Relaxed structures from a DFT study of O on N's site at the threading screw (c-type) dislocation in GaN (P63mc)

They can include metastable forms and reference structures, such as a clean host or a free molecule. Learned potentials proposed many of the starting structures, and made any amorphous part.

The defect in the dipole's cell (Ga336N335O, charge -1), relaxed in r2SCAN:
672
Lattice="17.5781 -19.2567 2.5678 20.6375 19.2567 -2.5087 0 0 10.3674" pbc="T T T"
N 15.398 13.293 -1.383
N 16.97 10.535 -1.334
N 23.316 10.561 -1.302
N 24.904 13.321 -1.288
N 20.142 10.551 -1.24
N 18.561 13.309 -1.183
N 21.733 13.32 -1.157
N 23.311 16.087 -0.986
Ga 13.747 8.711 -0.912
Ga 26.523 8.715 -0.888
N 20.146 16.078 -0.943
Ga 15.351 11.456 -0.793
Ga 15.337 5.958 -0.654
Ga 24.912 5.985 -0.683
Ga 16.939 8.707 -0.679
Ga 23.327 8.726 -0.667
Ga 24.93 11.468 -0.73
Ga 20.133 8.718 -0.595
Ga 18.54 11.46 -0.613
Ga 21.735 11.468 -0.594
Ga 16.948 14.207 -0.565
Ga 18.533 5.967 -0.507
Ga 21.724 5.978 -0.514
Ga 20.139 14.21 -0.455
Ga 23.331 14.217 -0.505
Ga 23.306 3.239 -0.351
Ga 16.94 3.218 -0.325
Ga 20.127 3.227 -0.279
N 4.259 3.245 -0.249
Ga 18.549 16.956 -0.236
Ga 21.725 16.962 -0.22
Ga 12.192 0.463 0.023
Ga 15.37 0.468 -0.007
Ga 18.545 0.471 0.003
Ga 21.707 0.482 0.006
Ga 24.847 0.494 -0.021
N 32.784 3.173 0.018
N 7.5 3.237 0.061
N 9.266 0.39 0.236
Ga 2.643 2.29 0.234
Ga 23.368 -2.264 0.374
Ga 5.835 2.289 0.355
Ga 34.456 2.255 0.388
N 28.277 -3.14 0.499
Ga 13.818 -2.288 0.482
N 31.218 5.935 0.477
N 9.052 5.96 0.505
Ga 26.567 -2.243 0.597
Ga 31.206 2.143 0.681
N 29.538 3.153 0.665
N 10.618 8.717 0.7
N 29.657 8.717 0.736
Ga 24.977 -5.012 0.779
N 8.951 -3.155 0.778
N 10.737 3.222 0.811
N 7.434 -5.936 0.922
Ga 12.24 -5.033 0.909
Ga 10.633 -2.249 0.94
Ga 9.052 2.39 0.875
Ga 7.396 5.039 0.875
Ga 32.859 4.978 0.85
N 28.06 5.955 0.927
N 12.217 5.955 0.976
N 13.788 8.709 1.044
Ga 10.649 -7.785 1.142
Ga 26.571 -7.763 1.082
N 26.486 8.725 1.068
Ga 28.164 -4.963 1.19
N 31.459 -3.194 1.161
Ga 8.986 7.791 1.152
N 15.391 11.447 1.161
N 24.903 11.492 1.226
N 5.825 -3.171 1.319
N 26.42 3.248 1.327
Ga 29.699 4.98 1.313
N 15.362 5.93 1.302
N 24.874 5.981 1.272
N 16.959 8.694 1.275
N 23.304 8.73 1.287
N 18.553 11.468 1.34
Ga 9.065 -4.995 1.365
N 13.79 3.144 1.442
Ga 10.58 5.033 1.394
N 18.538 5.94 1.447
N 21.711 5.957 1.441
N 20.131 8.712 1.358
N 21.726 11.483 1.36
N 16.981 14.228 1.389
N 23.317 14.25 1.45
Ga 7.481 -7.783 1.499
Ga 29.74 -7.771 1.452
N 34.567 -3.182 1.527
Ga 12.16 7.799 1.541
Ga 28.116 7.787 1.544
N 20.145 14.237 1.499
Ga 29.889 -2.139 1.584
O 27.53 0.6 1.572
N 16.954 3.173 1.632
N 23.288 3.198 1.604
Ga 31.349 -5.033 1.698
N 7.171 -0.376 1.666
N 20.125 3.187 1.676
Ga 13.752 10.552 1.651
Ga 26.526 10.556 1.717
N 18.559 16.994 1.719
N 21.727 17.001 1.735
Ga 5.883 -5.039 1.788
N 4.185 -0.394 1.809
Ga 28.036 2.336 1.84
Ga 26.5 5.087 1.813
Ga 15.34 7.793 1.843
Ga 24.92 7.821 1.848
Ga 15.368 13.268 1.848
Ga 7.404 -2.257 1.892
N 1.065 -0.413 1.856
N 33.08 -0.382 1.852
N 36.154 -0.416 1.921
N 15.394 0.398 1.949
N 24.811 0.422 1.938
Ga 13.744 5.036 1.872
Ga 16.948 10.535 1.897
Ga 23.332 10.562 1.929
Ga 24.934 13.312 1.94
N 30.048 -0.292 2
N 12.242 0.294 1.979
N 18.55 0.422 1.958
N 21.699 0.432 1.961
Ga 18.538 7.797 1.999
Ga 21.731 7.81 2.001
Ga 20.138 10.551 1.991
Ga 18.544 13.293 2.046
Ga 12.222 2.223 2.057
Ga 16.939 5.048 2.099
Ga 23.32 5.068 2.077
Ga 21.737 13.303 2.073
Ga 4.262 -2.283 2.192
Ga 32.959 -2.281 2.157
N 2.637 2.353 2.191
Ga 20.131 5.057 2.161
Ga 23.332 16.054 2.241
N 15.406 -16.032 2.309
N 18.623 -16.021 2.253
N 16.999 -2.339 2.277
N 20.182 -2.328 2.258
N 23.372 -2.326 2.333
Ga 8.81 0.346 2.309
Ga 15.367 2.292 2.32
Ga 24.899 2.323 2.254
N 5.816 2.381 2.305
N 34.486 2.351 2.348
Ga 20.136 16.043 2.286
N 13.827 -2.363 2.434
Ga 18.543 2.304 2.396
Ga 21.722 2.314 2.388
N 17.005 -13.293 2.505
N 20.217 -13.282 2.512
N 18.601 -5.076 2.484
N 21.797 -5.068 2.531
N 18.607 -10.552 2.608
N 17.004 -7.82 2.631
N 20.206 -7.81 2.617
N 15.409 -5.087 2.584
N 26.597 -2.307 2.572
Ga 2.627 0.463 2.593
Ga 5.731 0.475 2.588
N 31.291 2.412 2.648
N 13.783 -13.311 2.658
N 23.429 -13.283 2.693
N 15.398 -10.564 2.687
N 21.815 -10.543 2.685
N 24.996 -5.048 2.735
Ga 16.981 -0.455 2.699
Ga 20.136 -0.447 2.699
Ga 23.274 -0.434 2.723
Ga 26.387 -0.407 2.738
Ga 34.591 0.45 2.697
Ga 31.583 0.509 2.717
Ga 37.708 0.456 2.672
Ga 17.024 -16.974 2.804
N 13.806 -7.828 2.796
N 23.409 -7.798 2.756
Ga 13.833 -0.461 2.754
N 8.968 2.273 2.831
N 7.426 5.066 2.829
N 32.862 5.084 2.805
N 12.194 -10.557 2.912
N 25.016 -10.543 2.918
N 12.228 -5.098 2.861
N 10.677 -2.425 2.9
N 26.597 -7.791 3.038
Ga 18.598 -3.206 2.976
Ga 21.778 -3.195 3.01
Ga 4.214 3.217 2.978
Ga 15.417 -14.235 3.128
Ga 18.612 -14.221 3.062
Ga 21.798 -14.216 3.149
N 10.609 -7.783 3.1
N 28.182 -5.054 3.147
Ga 15.432 -3.217 3.066
Ga 10.714 -0.539 3.111
N 9.033 7.777 3.111
Ga 17.015 -11.477 3.239
Ga 20.203 -11.464 3.242
Ga 17.019 -5.968 3.204
Ga 20.199 -5.955 3.181
Ga 24.973 -3.16 3.172
Ga 32.904 3.204 3.23
Ga 15.425 -8.733 3.343
Ga 18.61 -8.716 3.258
Ga 21.795 -8.704 3.324
Ga 23.383 -5.937 3.309
N 9.012 -4.999 3.326
Ga 7.383 3.186 3.273
N 29.642 5.008 3.271
Ga 13.822 -11.491 3.389
Ga 23.386 -11.461 3.404
N 29.782 -7.783 3.409
Ga 13.847 -5.986 3.384
Ga 12.297 -3.249 3.365
N 10.626 4.978 3.356
Ga 24.974 -8.702 3.539
N 7.437 -7.763 3.457
N 29.884 -2.523 3.5
N 12.202 7.763 3.499
N 28.071 7.78 3.502
Ga 12.235 -8.725 3.571
Ga 26.549 -5.94 3.605
N 31.419 -5.08 3.647
N 13.788 10.54 3.608
Ga 10.645 -11.498 3.682
Ga 10.654 -5.947 3.728
N 5.851 -4.986 3.746
Ga 28.165 -3.216 3.702
Ga 8.98 5.937 3.73
Ga 31.292 5.922 3.7
N 26.491 10.555 3.673
N 27.976 2.252 3.767
Ga 29.678 3.157 3.846
N 13.79 4.992 3.83
N 26.457 5.047 3.769
N 15.372 7.772 3.799
N 24.892 7.804 3.802
N 15.381 13.31 3.801
Ga 9.064 -8.712 3.902
Ga 28.148 -8.697 3.872
N 7.435 -2.174 3.852
Ga 29.75 -0.635 3.906
Ga 10.572 8.715 3.927
N 16.965 10.541 3.851
N 20.139 10.555 3.945
N 23.314 10.562 3.883
N 24.902 13.322 3.896
Ga 29.742 -5.942 4.036
Ga 9.081 -3.174 3.983
N 12.237 2.18 4.003
Ga 10.564 3.146 4.004
N 23.296 5.044 4.031
N 18.548 7.784 3.953
N 21.721 7.798 3.954
Ga 29.704 8.702 3.963
N 18.552 13.315 4.001
N 21.728 13.323 4.028
Ga 7.481 -5.941 4.149
N 32.984 -2.259 4.109
N 4.265 -2.234 4.148
N 16.958 5.017 4.054
N 20.13 5.031 4.115
N 24.864 2.288 4.211
Ga 12.151 5.943 4.203
Ga 28.118 5.945 4.155
N 20.128 16.083 4.242
N 23.304 16.089 4.198
N 15.373 2.249 4.274
N 21.713 2.278 4.343
Ga 13.747 8.713 4.272
Ga 26.526 8.714 4.295
Ga 31.37 -3.281 4.404
N 18.544 2.267 4.35
Ga 15.345 11.465 4.39
Ga 5.903 -3.182 4.545
N 2.664 0.503 4.546
N 5.86 0.538 4.52
Ga 26.513 3.241 4.541
Ga 15.338 5.958 4.529
Ga 24.919 5.983 4.504
Ga 16.937 8.711 4.505
Ga 23.328 8.725 4.518
Ga 24.93 11.468 4.454
N 37.701 0.494 4.626
Ga 20.132 8.72 4.589
Ga 18.536 11.464 4.57
Ga 21.733 11.47 4.59
Ga 16.938 14.215 4.617
Ga 34.523 -3.22 4.748
N 13.767 -0.511 4.71
N 16.96 -0.492 4.654
N 20.133 -0.483 4.653
N 23.284 -0.479 4.676
N 26.38 -0.46 4.691
N 31.346 0.447 4.698
N 34.531 0.485 4.651
Ga 13.736 3.206 4.664
Ga 18.534 5.968 4.677
Ga 21.726 5.979 4.67
Ga 20.133 14.213 4.729
Ga 23.328 14.218 4.679
N 17.033 -16.913 4.762
Ga 23.318 3.244 4.829
N 18.585 -3.23 4.931
Ga 7.512 -0.406 4.905
Ga 28.038 0.465 4.869
N 4.26 3.245 4.936
Ga 16.942 3.218 4.859
Ga 20.132 3.228 4.904
Ga 18.525 16.957 4.949
N 18.616 -14.17 5.017
N 15.383 -3.238 5.023
N 21.788 -3.224 4.967
Ga 4.271 -0.451 5.044
Ga 21.714 16.963 4.964
N 15.419 -14.174 5.083
N 21.81 -14.162 5.103
N 20.204 -5.965 5.136
N 25.001 -3.213 5.134
Ga 1.076 -0.462 5.088
Ga 32.914 -0.492 5.105
N 10.465 -0.408 5.09
N 17.011 -11.441 5.193
N 20.213 -11.434 5.195
N 18.608 -8.704 5.211
N 16.999 -5.972 5.158
Ga 36.111 -0.475 5.157
Ga 12.193 0.464 5.207
Ga 15.372 0.469 5.178
Ga 18.549 0.473 5.189
Ga 21.714 0.486 5.196
Ga 24.854 0.524 5.162
N 7.501 3.237 5.245
N 32.831 3.216 5.192
N 13.808 -11.446 5.344
N 15.403 -8.71 5.297
N 21.814 -8.7 5.278
N 13.791 -5.972 5.341
N 23.413 -5.958 5.266
N 12.163 -3.214 5.329
N 23.414 -11.442 5.359
N 9.266 0.39 5.421
Ga 2.645 2.29 5.419
Ga 15.442 -16.053 5.536
Ga 18.619 -16.046 5.482
N 12.197 -8.714 5.528
N 25.017 -8.707 5.497
Ga 16.996 -2.286 5.506
Ga 20.18 -2.279 5.486
Ga 5.836 2.29 5.539
N 10.608 -11.479 5.639
N 26.617 -5.944 5.567
Ga 23.368 -2.261 5.559
Ga 34.472 2.262 5.571
Ga 17.02 -13.301 5.735
Ga 20.201 -13.292 5.742
N 10.59 -5.946 5.688
Ga 18.603 -5.037 5.714
N 28.244 -3.154 5.673
Ga 13.818 -2.287 5.666
N 31.231 5.947 5.661
N 9.053 5.96 5.689
Ga 18.609 -10.544 5.838
N 28.197 -8.715 5.831
Ga 20.202 -7.786 5.847
Ga 15.419 -5.045 5.814
Ga 21.791 -5.027 5.761
Ga 26.553 -2.24 5.784
Ga 31.271 2.204 5.812
N 29.588 3.183 5.808
Ga 13.838 -13.305 5.884
Ga 23.382 -13.294 5.92
Ga 15.424 -10.553 5.916
Ga 21.795 -10.537 5.915
N 9.021 -8.712 5.859
Ga 17.015 -7.796 5.861
N 10.619 8.717 5.883
N 29.658 8.717 5.92
Ga 13.829 -7.802 6.026
Ga 23.389 -7.778 5.985
N 29.788 -5.938 5.996
Ga 24.975 -5.007 5.965
N 8.95 -3.154 5.963
N 10.738 3.222 5.995
Ga 32.875 4.999 6.04
Ga 12.236 -10.561 6.138
Ga 24.98 -10.541 6.147
N 7.433 -5.935 6.106
Ga 12.24 -5.032 6.093
Ga 10.633 -2.249 6.124
Ga 9.052 2.389 6.06
Ga 7.397 5.04 6.059
N 28.071 5.947 6.112
N 12.218 5.955 6.16
N 13.79 8.708 6.228
Ga 10.649 -7.784 6.326
Ga 26.568 -7.765 6.267
N 31.374 -3.15 6.345
Ga 8.987 7.791 6.336
N 26.489 8.72 6.251
N 15.392 11.449 6.343
Ga 28.149 -4.972 6.374
N 24.905 11.489 6.409
Ga 9.065 -4.994 6.549
N 5.821 -3.17 6.503
N 26.486 3.167 6.5
Ga 29.715 4.979 6.491
N 15.365 5.928 6.486
N 24.897 5.952 6.458
N 16.961 8.693 6.459
N 20.135 8.708 6.542
N 23.312 8.719 6.471
N 18.556 11.465 6.523
N 21.729 11.478 6.543
Ga 29.737 -7.769 6.634
N 13.793 3.144 6.626
Ga 10.581 5.033 6.578
N 18.543 5.937 6.631
N 21.721 5.949 6.625
N 16.987 14.227 6.571
N 23.319 14.248 6.633
Ga 7.481 -7.783 6.683
N 34.53 -3.168 6.706
Ga 29.735 -2.168 6.732
Ga 12.161 7.799 6.724
Ga 28.117 7.781 6.727
N 20.148 14.235 6.682
N 16.96 3.171 6.816
N 23.32 3.183 6.788
Ga 13.755 10.55 6.836
Ga 31.325 -5.016 6.873
N 7.168 -0.376 6.85
N 28.23 0.349 6.865
N 20.138 3.182 6.86
Ga 26.526 10.552 6.9
N 18.57 16.994 6.902
N 21.731 17.001 6.918
Ga 5.882 -5.038 6.972
N 1.042 -0.411 7.042
N 4.177 -0.393 6.994
Ga 28.12 2.28 6.999
Ga 26.527 5.043 6.987
Ga 15.342 7.791 7.027
Ga 24.93 7.803 7.03
Ga 15.373 13.268 7.032
Ga 7.402 -2.257 7.077
N 32.905 -0.38 7.069
N 36.092 -0.413 7.11
N 15.401 0.398 7.133
N 18.569 0.421 7.143
N 21.749 0.427 7.15
N 24.944 0.414 7.117
Ga 13.746 5.035 7.056
Ga 16.95 10.534 7.081
Ga 23.336 10.555 7.112
Ga 24.935 13.31 7.123
N 12.245 0.294 7.162
Ga 12.224 2.223 7.241
Ga 18.54 7.795 7.183
Ga 21.735 7.804 7.185
Ga 20.141 10.547 7.175
Ga 18.549 13.289 7.23
Ga 32.91 -2.291 7.346
N 29.513 -0.28 7.259
Ga 16.942 5.047 7.283
Ga 20.137 5.053 7.345
Ga 23.331 5.056 7.262
Ga 21.741 13.3 7.256
N 18.626 -16.02 7.438
Ga 4.258 -2.283 7.376
N 20.194 -2.327 7.442
N 2.631 2.352 7.375
Ga 23.335 16.053 7.425
N 15.418 -16.027 7.493
N 17.004 -2.338 7.461
N 23.399 -2.326 7.517
Ga 8.808 0.345 7.494
Ga 15.371 2.291 7.503
Ga 24.933 2.31 7.455
N 34.452 2.344 7.529
N 5.812 2.381 7.489
Ga 20.143 16.041 7.47
N 13.829 -2.363 7.617
Ga 18.552 2.302 7.58
Ga 21.74 2.31 7.573
N 17.009 -13.289 7.69
N 20.219 -13.281 7.697
N 18.605 -5.074 7.668
N 21.804 -5.064 7.715
N 13.796 -13.297 7.842
N 18.61 -10.549 7.792
N 17.006 -7.817 7.815
N 20.209 -7.807 7.801
N 15.411 -5.085 7.768
N 26.637 -2.356 7.753
Ga 2.614 0.462 7.777
Ga 5.725 0.475 7.771
N 31.226 2.411 7.815
N 23.43 -13.281 7.877
N 15.403 -10.559 7.87
N 21.817 -10.542 7.869
N 23.411 -7.796 7.939
N 25.005 -5.047 7.921
Ga 13.837 -0.461 7.937
Ga 16.991 -0.454 7.883
Ga 20.164 -0.446 7.882
Ga 23.35 -0.434 7.903
Ga 26.552 -0.44 7.89
Ga 34.5 0.443 7.873
Ga 31.36 0.526 7.855
Ga 37.672 0.453 7.854
Ga 17.03 -16.973 7.99
N 13.808 -7.825 7.98
N 12.229 -5.098 8.045
N 8.966 2.273 8.014
N 7.425 5.066 8.012
N 32.847 5.061 7.998
N 12.198 -10.551 8.096
N 25.018 -10.54 8.103
N 10.678 -2.424 8.084
Ga 18.614 -14.22 8.246
N 26.604 -7.783 8.223
Ga 15.435 -3.215 8.25
Ga 18.606 -3.203 8.16
Ga 21.794 -3.189 8.194
Ga 4.209 3.216 8.162
Ga 15.423 -14.232 8.313
Ga 21.8 -14.215 8.333
N 10.609 -7.782 8.284
N 28.21 -5.044 8.336
Ga 10.715 -0.538 8.293
N 9.033 7.777 8.294
Ga 17.017 -11.475 8.424
Ga 20.204 -11.463 8.426
Ga 18.612 -8.714 8.441
Ga 17.022 -5.966 8.387
Ga 20.203 -5.951 8.365
Ga 25 -3.159 8.369
Ga 32.86 3.174 8.423
Ga 15.427 -8.729 8.527
Ga 21.797 -8.702 8.508
Ga 23.389 -5.936 8.493
N 9.012 -4.999 8.51
Ga 12.299 -3.248 8.549
Ga 7.381 3.185 8.457
N 10.625 4.978 8.54
N 29.626 5.003 8.462
Ga 13.827 -11.483 8.574
Ga 23.388 -11.459 8.588
N 7.436 -7.764 8.641
N 29.787 -7.785 8.592
Ga 13.849 -5.984 8.568
Ga 24.978 -8.697 8.723
N 29.951 -2.433 8.701
N 12.202 7.762 8.683
N 28.067 7.782 8.684
Ga 12.236 -8.721 8.755
Ga 26.564 -5.93 8.792
N 31.423 -5.073 8.823
N 13.79 10.537 8.792
Ga 10.648 -11.492 8.866
Ga 10.655 -5.947 8.912
N 5.851 -4.987 8.93
Ga 28.22 -3.212 8.91
N 26.447 5.043 8.941
Ga 8.98 5.936 8.913
Ga 31.282 5.916 8.885
N 26.491 10.555 8.856
N 7.436 -2.175 9.035
N 27.922 2.244 8.962
N 13.789 4.992 9.013
N 15.372 7.77 8.983
N 24.891 7.803 8.983
Ga 9.064 -8.712 9.086
Ga 28.152 -8.697 9.057
Ga 29.613 3.17 9.07
N 18.549 7.782 9.136
N 21.721 7.795 9.138
Ga 10.572 8.715 9.11
Ga 29.702 8.701 9.146
Ga 29.755 -5.95 9.226
Ga 9.082 -3.174 9.167
N 12.236 2.18 9.186
Ga 10.563 3.145 9.187
N 16.957 5.016 9.237
N 23.293 5.038 9.215
Ga 7.482 -5.942 9.332
N 33.015 -2.266 9.29
N 4.268 -2.235 9.331
N 20.128 5.03 9.298
Ga 28.103 5.951 9.338
Ga 29.733 -0.653 9.392
N 24.849 2.273 9.406
Ga 12.15 5.943 9.387
N 15.37 2.249 9.457
N 18.54 2.267 9.533
N 21.704 2.275 9.526
Ga 31.408 -3.287 9.598
Ga 5.904 -3.183 9.728
N 2.665 0.504 9.728
N 5.861 0.538 9.703
Ga 26.479 3.255 9.744
N 16.957 -0.494 9.836
N 20.127 -0.486 9.833
N 23.269 -0.486 9.849
N 26.329 -0.534 9.822
N 31.344 0.4 9.805
N 34.535 0.49 9.815
N 37.702 0.495 9.805
Ga 13.734 3.206 9.848
N 17.018 -16.916 9.946
Ga 34.542 -3.227 9.939
N 13.766 -0.512 9.893
N 18.584 -3.231 10.114
N 21.787 -3.226 10.15
Ga 7.513 -0.405 10.088
Ga 27.915 0.482 10.107
N 18.611 -14.174 10.201
N 15.382 -3.239 10.206
Ga 4.272 -0.451 10.227
N 15.41 -14.184 10.268
N 21.808 -14.163 10.286
N 16.998 -5.974 10.342
N 20.204 -5.966 10.319
N 25.002 -3.221 10.329
Ga 1.077 -0.461 10.269
Ga 32.933 -0.499 10.267
Ga 36.113 -0.471 10.334
N 10.465 -0.408 10.273
N 17.007 -11.446 10.377
N 20.211 -11.436 10.379
N 18.607 -8.706 10.395
N 23.413 -5.962 10.45
N 13.803 -11.455 10.529
N 23.414 -11.442 10.542
N 15.401 -8.714 10.481
N 21.813 -8.702 10.462
N 13.791 -5.974 10.525
N 12.163 -3.214 10.512
Ga 15.418 -16.065 10.72
Ga 18.609 -16.05 10.666
N 12.196 -8.717 10.712
N 25.018 -8.706 10.68
Ga 16.995 -2.287 10.69
Ga 20.18 -2.28 10.669
N 10.604 -11.484 10.824
N 26.626 -5.94 10.751
Ga 17.013 -13.307 10.918
Ga 20.198 -13.294 10.925
N 10.59 -5.947 10.871
Ga 18.602 -5.038 10.897
Ga 21.791 -5.029 10.943
Ga 18.606 -10.547 11.022
N 9.021 -8.714 11.043
N 28.2 -8.715 11.014
Ga 17.013 -7.798 11.045
Ga 20.201 -7.788 11.031
Ga 15.419 -5.046 10.998
Ga 13.827 -13.318 11.069
Ga 23.38 -13.294 11.103
Ga 15.42 -10.558 11.1
Ga 21.794 -10.538 11.098
Ga 13.828 -7.804 11.21
Ga 23.389 -7.78 11.168
N 29.801 -5.94 11.184
Ga 12.233 -10.565 11.322
Ga 24.981 -10.541 11.33
